Relaxed surfaces of CrO8Na6 (Pmn21)

Miller indices refer to the conventional cell with roughly a = 11.7 Å, b = 4.8 Å, c = 6.7 Å. A slab's termination, or an adsorbate's site, needn't be the most stable one. Unless it was free, the lattice is the bulk crystal's, which may come from another functional.

A (210) slab (6 Cr, 36 Na and 48 O atoms), relaxed in r2SCAN:
90
Lattice="6.7555 0 0 0 15.1526 0 0 0 26.253" pbc="T T F"
O 3.246 1.227 7.629
Na 5.586 1.405 7.654
Na 5.08 4.774 7.8
O 5.855 6.81 8.206
O 6.605 3.199 8.325
O 3.726 10.441 8.43
O 2.448 13.87 8.356
Cr 3.269 0.064 8.788
Na 2.062 3.012 8.753
Na 5.89 10.302 9.041
O 1.583 7.515 9.13
Na 3.78 8.213 9.112
Na 4.403 12.509 9.063
O 4.861 14.831 9.084
O 6.732 2.148 9.432
O 3.591 4.538 9.438
Cr 0.042 7.13 9.511
Na 1.971 11.791 9.521
O 6.585 12.369 9.681
Na 0.422 14.772 9.692
O 3.649 10.324 9.944
O 2.591 0.662 10.162
Na 5.649 3.987 10.293
O 6.132 8.424 10.293
O 3.383 3.633 10.64
O 0.072 5.889 10.594
O 0.128 11.373 10.803
Na 2.458 5.819 10.961
Na 4.737 1.458 11.092
Na 1.595 9.278 11.068
O 3.33 12.966 11.338
Na 1.474 2.266 11.438
Na 5.724 13.277 11.539
Na 4.943 9.787 11.781
O 6.703 0.139 11.946
O 3.404 7.787 11.9
O 5.951 2.986 12.346
Na 5.653 7.198 12.431
Na 2.187 14.8 12.434
O 2.575 10.633 12.558
Cr 3.34 12.062 12.724
Na 3.825 4.29 12.979
O 3.36 6.717 12.973
O 3.382 1.49 13.07
O 1.521 4.091 13.066
O 4.899 11.802 13.187
O 0.005 14.403 13.183
O 6.738 9.176 13.28
Na 0.447 11.603 13.274
Cr 6.718 3.831 13.529
O 5.953 5.26 13.695
Na 5.565 1.093 13.819
Na 2.275 8.695 13.822
O 2.573 12.906 13.907
O 3.325 0.601 14.307
O 0.027 8.106 14.353
Na 1.565 6.106 14.472
Na 2.346 2.616 14.714
Na 4.852 13.627 14.815
O 6.708 2.927 14.915
Na 4.973 6.615 15.185
Na 1.359 14.435 15.161
Na 5.836 10.074 15.292
O 3.505 4.52 15.45
O 0.005 12.26 15.613
O 3.45 10.004 15.659
O 2.755 7.469 15.96
Na 2.271 11.906 15.96
O 5.969 0.079 16.091
O 0.271 5.569 16.309
Na 3.8 1.121 16.561
O 3.207 3.524 16.572
Na 5.349 4.102 16.732
Cr 3.419 8.763 16.742
O 0.213 11.355 16.815
O 3.354 13.745 16.821
Na 0.403 7.68 17.141
O 4.961 8.378 17.123
O 1.483 1.062 17.169
Na 1.025 3.384 17.19
Na 2.513 5.591 17.212
Cr 6.647 0.676 17.465
Na 5.44 12.881 17.5
O 0.348 5.452 17.823
O 5.825 2.023 17.897
O 3.228 12.694 17.928
O 2.477 9.082 18.047
Na 1.702 11.118 18.453
Na 2.208 14.488 18.599
O 6.624 14.666 18.624

A (210) slab (10 Cr, 60 Na and 80 O atoms), relaxed in r2SCAN:
150
Lattice="6.7555 0 0 0 15.1526 0 0 0 33.718" pbc="T T F"
O 3.251 1.232 7.636
Na 5.595 1.381 7.646
Na 5.022 4.713 7.762
O 5.893 6.696 8.199
O 6.59 3.187 8.317
O 3.732 10.42 8.376
O 2.441 13.88 8.367
Cr 3.274 0.069 8.796
Na 2.042 2.997 8.76
Na 5.899 10.312 8.973
Na 4.403 12.5 8.987
O 1.583 7.488 9.141
Na 3.776 8.205 9.121
O 4.863 14.822 9.08
O 6.716 2.145 9.433
O 3.568 4.523 9.439
Cr 0.038 7.099 9.507
Na 1.973 11.84 9.565
O 6.574 12.376 9.652
Na 0.425 14.794 9.698
O 3.641 10.348 9.892
O 2.607 0.672 10.173
O 6.093 8.423 10.2
Na 5.644 4.022 10.262
O 3.38 3.616 10.64
O 0.061 5.915 10.654
O 0.104 11.369 10.766
Na 2.454 5.785 10.995
Na 1.562 9.286 10.992
Na 4.735 1.509 11.087
O 3.346 13.019 11.389
Na 1.492 2.275 11.466
Na 5.709 13.288 11.51
Na 4.95 9.788 11.706
O 6.715 0.148 11.942
O 3.41 7.755 11.874
O 5.96 3.063 12.306
Na 2.226 14.845 12.436
Na 5.618 7.162 12.472
O 2.572 10.659 12.456
Cr 3.355 12.055 12.736
O 3.341 6.708 12.978
O 3.36 1.592 13.127
O 1.536 4.164 13.073
Na 3.809 4.192 13.065
O 0.054 14.363 13.141
O 6.748 9.144 13.169
Na 0.488 11.671 13.233
O 4.92 11.764 13.173
Cr 6.746 3.843 13.517
Na 2.243 8.689 13.662
Na 5.561 1.054 13.802
O 5.97 5.246 13.866
O 2.596 12.839 13.967
O 3.336 0.614 14.293
O 0.025 8.17 14.335
Na 1.467 6.179 14.495
O 0.005 2.86 14.834
Na 4.805 13.562 14.887
Na 2.333 2.573 15.008
Na 5.701 10.173 14.983
Na 1.436 14.434 15.105
Na 4.871 6.586 15.335
O 3.388 9.999 15.266
O 3.461 4.509 15.621
O 6.74 12.154 15.653
O 2.628 7.535 15.938
O 5.942 0.087 15.96
Na 2.228 11.814 16.167
Na 5.596 4.049 16.449
Cr 3.377 8.893 16.482
O 1.555 1.047 16.822
O 3.363 3.578 16.828
Na 0.465 8.528 16.832
O 0.074 11.13 16.782
Na 3.843 1.082 16.886
O 6.74 6.033 16.89
O 4.933 8.563 16.896
O 3.452 13.633 16.936
Cr 6.755 0.717 17.236
Na 2.218 5.561 17.269
Na 5.606 12.949 17.551
O 6.005 2.076 17.78
O 2.564 9.523 17.758
O 0.084 5.102 18.097
O 3.362 12.609 18.065
Na 1.493 3.024 18.383
O 0.01 14.764 18.452
Na 4.813 10.329 18.613
Na 5.711 7.037 18.71
Na 2.323 14.59 18.735
Na 1.427 11.201 18.831
O 3.382 6.751 18.884
Na 4.845 3.431 19.223
O 3.403 1.441 19.383
O 6.713 8.996 19.425
O 5.974 11.924 19.751
O 2.592 4.364 19.852
Na 2.183 8.557 19.916
Na 5.621 0.921 20.056
Cr 3.368 5.767 20.201
O 3.37 0.467 20.549
O 1.542 12.999 20.545
Na 3.865 13.092 20.485
O 4.913 5.446 20.645
O 6.737 8.018 20.591
O 3.432 10.4 20.577
O 6.719 2.902 20.74
Na 0.431 5.419 20.653
Cr 6.733 12.708 20.982
Na 2.241 2.448 21.246
Na 5.604 9.918 21.282
O 5.95 14.104 21.262
O 2.582 6.548 21.412
O 0.032 1.856 21.844
O 3.337 9.463 21.776
Na 1.572 14.975 22.012
Na 2.331 11.475 22.208
Na 4.87 7.336 22.252
O 6.723 11.744 22.329
Na 1.358 8.102 22.631
Na 4.94 0.324 22.726
Na 5.831 3.826 22.723
O 3.482 13.394 22.952
O 3.439 3.696 23.064
O 0.003 5.995 23.078
O 2.715 1.187 23.518
Na 2.266 5.588 23.456
O 5.984 8.938 23.545
O 0.263 14.415 23.826
Na 3.802 9.969 24.02
O 3.196 12.387 24.066
Cr 3.416 2.511 24.211
Na 5.351 12.924 24.153
O 0.19 5.087 24.279
O 3.338 7.465 24.285
Na 0.398 1.406 24.597
O 4.961 2.122 24.577
O 1.485 9.941 24.638
Na 1.025 12.263 24.731
Na 2.521 14.451 24.745
Cr 6.652 9.541 24.922
Na 5.42 6.613 24.958
O 0.354 14.343 25.342
O 3.212 6.424 25.401
O 5.819 10.884 25.351
O 2.515 2.915 25.519
Na 1.644 4.898 25.956
Na 2.217 8.23 26.072
O 6.629 8.379 26.082

A (110) slab (6 Cr, 36 Na and 48 O atoms), relaxed in r2SCAN with the first 41 atoms held:
90
Lattice="6.7555 0 0 0 12.578 0 0 0 29.3935" pbc="T T F"
Na 5.595 10.583 11.688
Na 4.806 4.74 11.931
Na 1.428 5.612 11.907
Na 2.217 12.348 12.149
O 3.354 10.294 12.269
O 5.975 6.62 12.491
Na 5.708 1.576 13.003
Na 3.839 7.847 13.045
O 1.554 7.862 13.008
O 0.05 12.092 12.99
O 6.731 3.662 13.085
O 3.382 1.441 13.322
Cr 0 7.657 13.496
O 5.975 9.101 13.535
Na 2.217 3.449 13.697
Na 1.428 10.223 13.847
O 3.427 5.434 13.866
O 0.05 3.026 14.468
Na 4.806 10.815 14.487
Na 5.595 5.012 14.637
Cr 3.378 0.803 14.838
O 2.598 11.938 14.799
O 0.005 7.019 15.012
O 3.354 4.799 15.249
Na 0.461 0.614 15.289
O 4.932 0.598 15.326
Na 2.33 6.885 15.331
O 3.427 8.946 15.344
O 2.598 1.84 15.843
O 6.731 10.744 16.065
Na 5.595 8.691 16.185
Na 4.806 2.848 16.427
Na 1.428 3.72 16.403
Na 2.217 10.456 16.646
O 3.354 8.402 16.765
O 5.975 4.728 16.987
O 1.554 5.97 17.505
Na 3.839 5.955 17.542
O 0.05 10.2 17.487
Na 5.708 12.261 17.499
O 6.731 1.77 17.582
Na 5.076 6.578 7.837
O 5.818 8.73 7.811
O 0.317 5.501 7.94
Na 1.232 7.536 8.109
O 1.497 10.009 8.217
O 3.635 3.582 8.559
Na 5.933 3.761 8.661
Na 3.745 9.756 8.692
Cr 6.657 9.864 8.713
O 5.878 11.333 8.768
Na 2.253 5.286 9.212
O 3.32 7.404 9.209
O 6.723 5.798 9.41
Na 1.428 12.039 9.585
O 2.699 1.292 9.938
Cr 3.507 2.776 10.013
Na 4.798 0.157 10.23
O 6.734 9.246 10.28
Na 5.425 7.405 10.389
O 5.121 2.558 10.536
O 3.245 6.83 10.631
O 3.391 10.843 10.826
Na 2.146 8.844 10.926
O 2.622 3.764 11.068
Na 0.731 2.354 11.232
O 0.029 0.08 11.556
O 3.394 12.133 17.891
Cr 0.011 5.739 18.016
O 5.978 7.171 18.046
O 3.266 3.688 18.069
Na 1.538 8.325 18.38
Na 2.251 1.552 18.494
O 0.102 1.04 18.847
Na 4.828 8.999 18.943
Na 5.793 2.921 19.398
O 3.566 3.174 19.376
O 2.651 10.068 19.448
Cr 3.409 11.546 19.447
O 0.033 5.085 19.543
O 3.425 7.13 19.662
Na 0.454 11.229 19.797
Na 2.382 4.992 19.941
O 4.955 11.327 19.91
O 0.079 8.762 20.251
O 2.573 12.548 20.397
Na 5.602 6.759 20.767
O 3.391 6.648 21.04
Na 2.324 8.581 21.247
O 0.12 8.437 21.601

A (112) slab (8 Cr, 48 Na and 64 O atoms), relaxed in r2SCAN with the first 48 atoms held:
120
Lattice="11.8673 0 0 4.0109 11.9213 0 0 0 26.5861" pbc="T T F"
O 1.511 3.009 11.237
Cr 9.293 8.945 11.338
Na 4.023 8.922 11.436
O 11.148 1.563 11.497
Na 4.428 5.508 11.54
Na 10.658 6.328 11.525
O 2.398 6.923 11.6
Na 12.993 8.882 11.603
O 7.107 4.794 11.962
Na 6.924 10.833 12.025
Cr 12.023 2.791 12.144
O 11.148 4.18 12.124
Na 9.06 0.701 12.302
O 7.943 8.726 12.253
O 10.612 8.718 12.288
O 12.972 6.687 12.372
O 14.265 10.629 12.487
Na 10.658 11.193 12.691
Na 5.95 2.638 12.783
O 5.269 7.209 12.811
O 4.305 0.609 12.862
Na 3.12 2.609 12.905
Na 4.428 11.918 13.075
Na 9.06 4.583 13.232
O 12.972 10.489 13.282
O 5.269 9.826 13.438
O 12.473 2.423 13.68
O 3.096 0.442 13.775
O 4.305 4.411 13.773
Na 2.913 6.304 13.796
O 9.368 2.362 13.938
Cr 5.282 8.298 14.038
Na 11.88 8.275 14.137
O 7.138 0.916 14.198
Na 12.284 4.861 14.24
Na 6.647 5.681 14.226
O 10.255 6.276 14.3
Na 8.982 8.235 14.303
O 3.096 4.147 14.662
Na 14.78 10.186 14.726
Cr 8.012 2.144 14.845
O 7.138 3.533 14.825
Na 5.049 0.055 15.003
O 3.932 8.079 14.953
O 6.602 8.071 14.989
O 8.962 6.04 15.072
O 10.255 9.982 15.188
Na 6.647 10.546 15.391
O 13.326 8.098 7.549
O 13.144 10.867 7.756
Na 5.192 5.894 8.011
Na 11.241 7.223 8.34
O 10.281 5.198 8.405
O 5.642 3.751 8.491
Cr 13.246 9.433 8.505
O 3.508 2.085 8.756
O 6.373 7.609 8.819
Na 4.928 9.54 8.874
Na 8.345 6.073 9.007
Na 7.742 9.462 9.088
O 3.304 4.836 9.208
Cr 4.23 3.448 9.302
Na 2.83 7.072 9.305
Na 11.321 11.526 9.335
O 11.242 5.4 9.527
O 11.908 9.272 9.474
O 14.593 9.415 9.513
Na 1.614 1.25 9.717
O 5.126 7.404 9.686
O 6.352 11.058 9.791
Na 9.946 3.603 10.062
O 9.251 7.862 10.075
O 8.356 1.331 10.261
Na 7.058 3.208 10.278
Na 14.61 11.612 10.297
Na 4.677 0.778 10.612
Na 13.131 5.136 10.61
O 5.038 11.111 10.563
O 9.274 10.48 10.672
O 4.639 3.175 10.892
O 8.272 5.028 11.015
O 7.075 1.054 11.069
Na 6.912 6.958 11.185
O 0.297 0.02 15.442
Na 1.964 1.966 15.448
Na 11.002 1.993 15.403
O 13.092 6.532 15.512
Na 12.406 11.274 15.691
Na 5.017 3.906 15.912
O 9.03 9.817 16.116
O 13.271 9.106 16.245
O 12.107 3.735 16.335
O 8.438 1.806 16.396
Na 10.857 5.696 16.442
O 14.989 11.853 16.397
O 5.46 1.719 16.639
O 6.202 5.698 16.589
Na 8.24 4.481 16.72
Cr 13.203 7.552 16.803
Na 7.737 7.691 16.825
O 3.092 0.5 16.922
O 10.795 3.546 17.036
Na 2.194 4.728 16.963
Na 10.963 9.457 17.302
Na 4.962 7.441 17.543
O 6.178 9.503 17.511
Na 5.068 11.553 17.511
Cr 4.164 1.556 17.64
O 2.618 7.126 17.712
O 11.809 7.393 17.659
O 3.468 3.018 17.812
O 6.885 5.906 17.847
Na 10.174 1.563 17.935
O 12.187 11.105 17.996
Na 14.366 10.196 18.099
Na 7.971 10.623 18.238
Na 7.033 1.026 18.369
O 4.981 9.552 18.366
O 12.975 11.895 18.926
O 4.705 0.858 19.018
